Relaxed surfaces of Ti2Ni (Fd-3m)

Miller indices refer to the conventional cell with roughly a = 11.3 Å. A slab's termination, or an adsorbate's site, needn't be the most stable one. Unless it was free, the lattice is the bulk crystal's, which may come from another functional.

A (111) slab (16 Ni and 32 Ti atoms, net moment 10.7 μB), relaxed in r2SCAN with the first 20 atoms held:
48
Lattice="7.9479 0 0 -3.9739 6.883 0 0 0 26.709" pbc="T T F"
Ti 1.987 1.73 10.994
Ti 0.505 4.297 10.994
Ti 3.469 4.297 10.994
Ni -1.987 4.057 12.435
Ni -3.441 6.575 12.435
Ni -0.533 6.575 12.435
Ti -0.505 2.003 12.616
Ti 4.478 2.003 12.616
Ti 1.987 6.318 12.616
Ni 1.987 3.442 12.87
Ti 1.987 1.147 13.839
Ti 0 4.589 13.839
Ti 3.974 4.589 13.839
Ni -1.987 5.736 14.809
Ti 4.478 0.291 15.063
Ti 7.443 0.291 15.063
Ti 5.961 2.859 15.063
Ni 0.533 2.602 15.244
Ni 3.441 2.602 15.244
Ni 1.987 5.121 15.244
Ti -1.987 3.483 7.462
Ti -3.938 6.863 7.462
Ti -0.036 6.863 7.462
Ni 5.961 1.147 8.232
Ni 1.987 0.512 8.735
Ti 0.47 2.566 8.657
Ti 3.504 2.566 8.657
Ni -0.55 4.906 8.735
Ni 4.524 4.906 8.735
Ti 1.987 5.193 8.657
Ti 4.478 0.291 10.139
Ti 7.444 0.291 10.139
Ti 5.961 2.859 10.139
Ti -1.987 5.736 10.618
Ti 1.987 0.534 16.725
Ti -0.531 4.895 16.725
Ti 4.505 4.895 16.725
Ti 1.987 3.442 16.933
Ti -0.456 2.031 17.546
Ti 4.43 2.031 17.546
Ti 1.987 6.263 17.546
Ni 1.987 1.92 18.734
Ni 0.669 4.202 18.734
Ni 3.305 4.202 18.734
Ti -1.987 3.891 18.972
Ti -3.585 6.658 18.972
Ti -0.389 6.658 18.972
Ni 5.961 1.147 19.23

A (111) slab (16 Ni and 32 Ti atoms, net moment 17.5 μB), relaxed in r2SCAN with the first 17 atoms held:
48
Lattice="7.9479 0 0 -3.9739 6.883 0 0 0 26.2381" pbc="T T F"
Ti 4.478 0.291 11.6
Ti 7.443 0.291 11.6
Ti 5.961 2.859 11.6
Ti -1.987 5.736 12
Ti 1.987 1.73 12.399
Ti 0.505 4.297 12.399
Ti 3.469 4.297 12.399
Ni -1.987 4.057 13.839
Ni -3.441 6.575 13.839
Ni -0.533 6.575 13.839
Ti -0.505 2.003 14.021
Ti 4.478 2.003 14.021
Ti 1.987 6.318 14.021
Ni 1.987 3.442 14.274
Ti 1.987 1.147 15.244
Ti 0 4.589 15.244
Ti 3.974 4.589 15.244
Ti 1.987 1.645 7.523
Ti 0.431 4.34 7.523
Ti 3.543 4.34 7.523
Ni -0.645 1.922 7.554
Ni 4.619 1.922 7.554
Ni 1.987 6.48 7.554
Ni -1.987 5.736 8.176
Ti -1.987 3.443 8.806
Ti -3.973 6.882 8.806
Ti -0.001 6.882 8.806
Ni 5.961 1.147 9.808
Ti 0.508 2.588 9.894
Ti 3.466 2.588 9.894
Ti 1.987 5.149 9.894
Ni 1.987 0.512 10.179
Ni -0.55 4.906 10.179
Ni 4.524 4.906 10.179
Ni -1.987 5.736 16.104
Ti 4.458 0.279 16.455
Ti 7.464 0.279 16.455
Ti 5.961 2.883 16.455
Ni 0.713 2.706 16.644
Ni 3.261 2.706 16.644
Ni 1.987 4.912 16.644
Ti 1.987 0.57 18.103
Ti -0.5 4.877 18.103
Ti 4.474 4.877 18.103
Ti -0.478 2.018 18.623
Ti 4.452 2.018 18.623
Ti 1.987 6.288 18.623
Ti 1.987 3.442 18.73

A (110) slab (24 Ni and 48 Ti atoms, net moment 28 μB), relaxed in r2SCAN with the first 24 atoms held:
72
Lattice="7.9479 0 0 0 11.24 0 0 0 25.1676" pbc="T T F"
Ni 1.987 5.243 11.324
Ni 5.961 5.997 11.324
Ti 4.478 1.405 11.352
Ti 7.443 1.405 11.352
Ti 0.505 9.835 11.352
Ti 3.469 9.835 11.352
Ti 1.987 2.81 11.857
Ti 5.961 8.43 11.857
Ni 1.987 0.377 12.39
Ti 4.478 4.215 12.361
Ti 7.443 4.215 12.361
Ti 0.505 7.025 12.361
Ti 3.469 7.025 12.361
Ni 5.961 10.863 12.39
Ti 0 0 13.844
Ti 3.974 0 13.844
Ti 5.961 2.119 13.844
Ni 0.533 2.433 13.844
Ni 3.441 2.433 13.844
Ti 1.987 4.929 13.844
Ti 5.961 6.311 13.844
Ni 4.507 8.807 13.844
Ni 7.415 8.807 13.844
Ti 1.987 9.121 13.844
Ni 1.987 0.411 7.586
Ti 4.541 4.234 7.562
Ti 7.381 4.234 7.562
Ti 0.567 7.006 7.562
Ti 3.407 7.006 7.562
Ni 5.961 10.828 7.586
Ti 1.987 2.832 7.795
Ti 5.961 8.408 7.795
Ti 4.469 1.445 8.384
Ti 7.453 1.445 8.384
Ti 0.495 9.795 8.384
Ti 3.479 9.795 8.384
Ni 1.987 5.089 8.543
Ni 5.961 6.151 8.543
Ni 0.66 3.205 9.839
Ni 3.314 3.205 9.839
Ni 4.634 8.034 9.839
Ni 7.288 8.034 9.839
Ti 1.987 0.692 9.863
Ti 5.961 3.461 9.851
Ti 0 5.62 9.913
Ti 3.974 5.62 9.913
Ti 1.987 7.779 9.851
Ti 5.961 10.548 9.863
Ni 1.987 0.33 15.241
Ni 5.961 10.91 15.241
Ti 4.466 4.232 15.427
Ti 7.456 4.232 15.427
Ti 0.492 7.008 15.427
Ti 3.482 7.008 15.427
Ti 1.987 2.75 15.714
Ti 5.961 8.49 15.714
Ti 4.469 1.36 16.374
Ti 7.453 1.36 16.374
Ni 1.987 5.223 16.426
Ni 5.961 6.017 16.426
Ti 0.495 9.88 16.374
Ti 3.479 9.88 16.374
Ni 0.679 3.246 17.589
Ni 3.295 3.246 17.589
Ni 4.653 7.994 17.589
Ni 7.269 7.994 17.589
Ti 5.961 3.325 17.74
Ti 1.987 7.915 17.74
Ti 1.987 0.739 17.755
Ti 5.961 10.501 17.755
Ti 0 5.62 17.873
Ti 3.974 5.62 17.873

A (100) slab (16 Ni and 32 Ti atoms, net moment 9.2 μB), relaxed in r2SCAN with the first 19 atoms held:
48
Lattice="7.9479 0 0 0 7.9479 0 0 0 25.2264" pbc="T T F"
Ni 1.987 2.52 10.475
Ni 1.987 5.428 10.475
Ti 0 3.974 10.851
Ti 3.974 3.974 10.851
Ni 5.961 2.52 11.228
Ni 5.961 5.428 11.228
Ti 5.961 0 11.543
Ti 0.505 1.482 12.256
Ti 3.469 1.482 12.256
Ti 0.505 6.465 12.256
Ti 3.469 6.465 12.256
Ti 1.987 3.974 12.97
Ni 4.507 3.974 13.285
Ni 7.415 3.974 13.285
Ti 5.961 1.987 13.661
Ti 5.961 5.961 13.661
Ni 4.507 0 14.038
Ni 7.415 0 14.038
Ti 1.987 0 14.353
Ti 5.961 0 7.598
Ti 1.987 2.101 7.906
Ti 1.987 5.847 7.906
Ni 0.663 0 7.963
Ni 3.311 0 7.963
Ti 5.961 3.974 8.64
Ni 0.713 3.974 8.689
Ni 3.261 3.974 8.689
Ti 4.497 1.556 9.414
Ti 7.425 1.556 9.414
Ti 4.497 6.391 9.414
Ti 7.425 6.391 9.414
Ti 1.987 0 10.071
Ti 0.476 2.47 15.06
Ti 3.498 2.47 15.06
Ti 0.476 5.478 15.06
Ti 3.498 5.478 15.06
Ti 5.961 3.974 15.761
Ni 5.961 1.259 15.984
Ni 5.961 6.689 15.984
Ti 0.114 0 16.473
Ti 3.86 0 16.473
Ni 1.987 1.551 16.858
Ni 1.987 6.396 16.858
Ti 1.987 3.974 17.001
Ti 4.521 2.572 17.697
Ti 7.401 2.572 17.697
Ti 4.521 5.376 17.697
Ti 7.401 5.376 17.697

A (311) slab (32 Ni and 64 Ti atoms, net moment 23 μB), relaxed in r2SCAN with the first 33 atoms held:
96
Lattice="7.9479 0 0 -3.9739 13.18 0 0 0 28.0341" pbc="T T F"
Ni 1.987 5.713 12.154
Ti 0.505 10.042 12.225
Ti 3.469 10.042 12.225
Ti 1.987 0.599 12.433
Ti 0 7.189 12.433
Ti 3.974 7.189 12.433
Ti -0.505 4.336 12.642
Ti 4.478 4.336 12.642
Ni -1.987 8.665 12.713
Ni 1.987 8.344 13.394
Ti -1.987 11.078 13.503
Ti 0.505 12.724 13.489
Ti 3.469 12.724 13.489
Ni 0.533 2.236 13.621
Ni 3.441 2.236 13.621
Ti 5.961 2.102 13.906
Ti 1.987 4.194 14.128
Ti 5.961 6.286 14.35
Ni 0.533 6.152 14.634
Ni 3.441 6.152 14.634
Ti -0.505 8.844 14.767
Ti 4.478 8.844 14.767
Ti 1.987 10.489 14.753
Ni 1.987 0.043 14.862
Ni 1.987 12.902 15.543
Ti -0.505 4.051 15.614
Ti 4.478 4.051 15.614
Ti 0 1.198 15.822
Ti 3.974 1.198 15.822
Ti 1.987 7.788 15.822
Ti -3.469 11.525 16.031
Ti -0.505 11.525 16.031
Ni 1.987 2.674 16.102
Ti 5.961 2.824 7.504
Ti 1.987 5.202 7.883
Ti 0.521 7.731 8.016
Ti 3.453 7.731 8.016
Ti -1.987 9.586 8.047
Ni -0.658 4.844 8.085
Ni 4.632 4.844 8.085
Ni 1.987 11.964 8.352
Ti 0.034 0.023 8.875
Ti 3.94 0.023 8.875
Ti -1.987 6.786 8.857
Ti 0.509 2.847 9.035
Ti 3.465 2.847 9.035
Ni -1.987 11.788 9.166
Ni 5.961 1.438 9.335
Ti 0.465 10.239 9.268
Ti 3.509 10.239 9.268
Ni 1.987 0.919 10.029
Ti 5.961 3.966 10.087
Ti 0.485 5.612 10.107
Ti 3.489 5.612 10.107
Ni -0.672 8.2 10.343
Ni 4.646 8.2 10.343
Ti 1.987 8.081 10.457
Ti -1.987 10.216 10.844
Ti 1.987 12.266 10.834
Ni -3.509 12.22 11.162
Ni -0.465 12.22 11.162
Ti 4.477 1.597 11.348
Ti 7.445 1.597 11.348
Ti 1.987 3.319 11.363
Ni 5.961 6.124 11.392
Ni 5.961 2.291 16.851
Ti 1.987 5.046 16.901
Ti -0.494 6.758 16.924
Ti 4.468 6.758 16.924
Ni 0.473 9.335 17.078
Ni 3.501 9.335 17.078
Ti -1.987 9.292 17.405
Ti 1.987 11.35 17.41
Ti 1.987 0.347 17.804
Ni 4.647 0.191 17.9
Ni 7.275 0.191 17.9
Ti 0.441 2.808 18.124
Ti 3.533 2.808 18.124
Ti 5.961 4.482 18.213
Ni 1.987 7.35 18.263
Ni -1.987 6.939 18.86
Ti -0.465 11.338 18.963
Ti 4.439 11.338 18.963
Ni 1.987 9.744 19.06
Ti 0.463 5.536 19.296
Ti 3.511 5.536 19.296
Ti 5.961 1.57 19.374
Ti 0.038 8.373 19.354
Ti 3.936 8.373 19.354
Ni -1.987 9.62 19.862
Ni -0.709 3.511 20.145
Ni 4.683 3.511 20.145
Ti 0.52 0.634 20.229
Ti 3.454 0.634 20.229
Ti 1.987 11.947 20.203
Ti 1.987 3.099 20.266

A (331) slab (32 Ni and 64 Ti atoms, net moment 34 μB), relaxed in r2SCAN with the first 41 atoms held:
96
Lattice="7.9479 0 0 3.9739 17.3219 0 0 0 24.8955" pbc="T T F"
Ni 8.481 15.132 10.699
Ni 11.389 15.132 10.699
Ti 3.469 8.321 10.782
Ti 8.452 8.321 10.782
Ti 5.961 14.826 10.772
Ti 4.478 2.619 11.089
Ti 7.443 2.619 11.089
Ti 1.987 4.103 11.258
Ti 3.974 12.764 11.258
Ti 7.948 12.764 11.258
Ti 4.478 5.586 11.426
Ti 7.443 5.586 11.426
Ti 9.935 10.701 11.744
Ti 4.478 17.206 11.733
Ti 7.443 17.206 11.733
Ni 4.507 10.395 11.816
Ni 7.415 10.395 11.816
Ni 1.987 1.856 12.334
Ti 5.961 7.966 12.388
Ni 5.961 1.123 12.507
Ti 9.935 15.954 12.547
Ni 9.935 13.464 12.587
Ti 1.987 6.62 12.706
Ni 5.961 12.73 12.759
Ni 3.441 4.192 13.278
Ni 8.481 4.192 13.278
Ti 5.961 3.885 13.35
Ti 4.478 14.703 13.36
Ti 7.443 14.703 13.36
Ti 3.469 9.001 13.667
Ti 8.452 9.001 13.667
Ti 3.974 1.823 13.836
Ti 7.948 1.823 13.836
Ti 5.961 10.484 13.836
Ti 3.469 11.968 14.005
Ti 8.452 11.968 14.005
Ti 4.478 6.266 14.312
Ti 7.443 6.266 14.312
Ti 5.961 17.083 14.322
Ni 8.481 16.777 14.394
Ni 11.389 16.777 14.394
Ti 1.987 3.363 7.368
Ni 1.987 0.876 7.621
Ti 5.961 10.792 7.648
Ni 1.987 5.723 7.888
Ni 9.935 17.22 7.87
Ti 1.987 8.323 8.205
Ti 4.403 1.853 8.36
Ti 7.519 1.853 8.36
Ni 4.522 8.76 8.371
Ni 7.4 8.76 8.371
Ti 4.127 6.333 8.622
Ti 7.794 6.333 8.622
Ti 4.565 13.479 8.568
Ti 7.357 13.479 8.568
Ti 9.935 14.937 8.732
Ti 4.519 16.422 8.79
Ti 7.403 16.422 8.79
Ni 3.333 4.068 9.203
Ni 8.588 4.068 9.203
Ti 3.457 10.85 9.156
Ti 8.465 10.85 9.156
Ti 5.961 4.197 9.298
Ni 9.935 12.754 9.747
Ti 1.987 1.571 9.796
Ni 5.961 7.084 10.062
Ti 5.961 9.575 10.065
Ni 5.961 12.012 10.09
Ti 5.961 0.215 10.153
Ni 1.987 6.387 10.192
Ni 1.987 2.553 15.021
Ti 1.987 4.992 15.04
Ni 5.961 8.275 14.973
Ti 9.935 14.305 14.957
Ni 1.987 7.5 15.119
Ni 5.961 1.712 15.329
Ti 5.961 13.018 15.265
Ti 9.935 10.313 15.753
Ni 4.663 10.606 15.806
Ni 7.259 10.606 15.806
Ti 4.47 3.655 15.92
Ti 7.451 3.655 15.92
Ti 4.543 15.419 16.258
Ti 7.379 15.419 16.258
Ti 3.951 8.298 16.39
Ti 7.971 8.298 16.39
Ti 9.935 16.869 16.378
Ti 0.589 1.063 16.524
Ti 3.385 1.063 16.524
Ni 3.463 5.851 16.69
Ni 8.459 5.851 16.69
Ti 5.961 6.023 16.744
Ti 3.58 12.627 16.718
Ti 8.341 12.627 16.718
Ni 9.935 14.573 17.211
Ti 1.987 3.856 17.459

A (100) slab (32 Ni and 64 Ti atoms, net moment 43.5 μB), relaxed in r2SCAN:
96
Lattice="11.24 0 0 0 11.24 0 0 0 25.94" pbc="T T F"
Ti 9.872 4.994 7.633
Ti 0.626 6.988 7.633
Ti 7.804 7.062 7.633
Ti 9.798 9.056 7.633
Ti 1.544 4.076 8.32
Ti 6.886 9.974 8.32
Ti 0.183 0.083 8.535
Ti 8.247 2.727 8.535
Ti 5.537 5.437 8.535
Ti 2.893 8.613 8.535
Ni 8.946 0.35 8.576
Ni 10.724 2.46 8.576
Ni 3.16 6.136 8.576
Ni 5.27 7.914 8.576
Ni 7.871 5.061 9.241
Ni 0.559 8.989 9.241
Ti 4.215 1.405 9.412
Ni 6.079 3.269 9.48
Ti 9.835 7.025 9.539
Ni 2.351 10.781 9.48
Ti 10.504 4.234 10.145
Ti 1.386 6.356 10.145
Ti 7.044 7.694 10.145
Ti 9.166 9.816 10.145
Ti 6.919 0.773 10.192
Ti 1.511 2.037 10.192
Ti 3.583 4.109 10.192
Ti 4.847 9.941 10.192
Ti 9.835 1.405 10.727
Ti 4.215 7.025 10.727
Ni 8.069 3.161 11.004
Ni 5.971 5.259 11.004
Ni 2.459 8.791 11.004
Ni 0.361 10.889 11.004
Ti 8.345 5.535 11.624
Ti 0.085 8.515 11.624
Ti 5.683 2.873 11.749
Ti 2.747 11.177 11.749
Ni 10.762 6.098 11.906
Ni 8.908 7.952 11.906
Ni 5.143 0.477 12.009
Ni 3.287 2.333 12.009
Ti 1.42 4.2 12.147
Ti 7.01 9.85 12.147
Ti 0.631 1.415 12.978
Ti 7.799 1.395 12.978
Ti 9.825 3.441 12.962
Ti 4.205 4.989 12.978
Ti 2.179 7.035 12.962
Ti 6.251 7.015 12.962
Ti 4.225 9.061 12.978
Ti 9.845 10.609 12.962
Ti 7.04 4.23 13.793
Ti 1.39 9.82 13.793
Ni 8.907 6.097 13.931
Ni 10.763 7.953 13.931
Ni 3.288 0.478 14.034
Ni 5.142 2.332 14.034
Ti 0.063 5.557 14.191
Ti 8.367 8.493 14.191
Ti 2.725 2.895 14.316
Ti 5.705 11.155 14.316
Ni 0.351 3.171 14.936
Ni 2.449 5.269 14.936
Ni 5.981 8.781 14.936
Ni 8.079 10.879 14.936
Ti 9.835 1.405 15.213
Ti 4.215 7.025 15.213
Ti 9.203 4.321 15.748
Ti 7.131 6.393 15.748
Ti 1.299 7.657 15.748
Ti 10.467 9.729 15.748
Ti 1.424 0.736 15.795
Ti 7.006 2.074 15.795
Ti 4.884 4.196 15.795
Ti 3.546 9.854 15.795
Ti 4.215 1.405 16.401
Ni 0.459 5.161 16.46
Ti 9.835 7.025 16.528
Ni 7.971 8.889 16.46
Ni 2.251 3.369 16.699
Ni 6.179 10.681 16.699
Ni 10.89 0.516 17.364
Ni 8.78 2.294 17.364
Ti 11.157 2.993 17.405
Ti 2.627 5.703 17.405
Ni 5.104 5.97 17.364
Ni 3.326 8.08 17.364
Ti 5.803 8.347 17.405
Ti 8.513 11.057 17.405
Ti 7.164 4.354 17.62
Ti 1.266 9.696 17.62
Ti 2.184 1.368 18.307
Ti 6.246 1.442 18.307
Ti 4.252 3.436 18.307
Ti 4.178 10.614 18.307
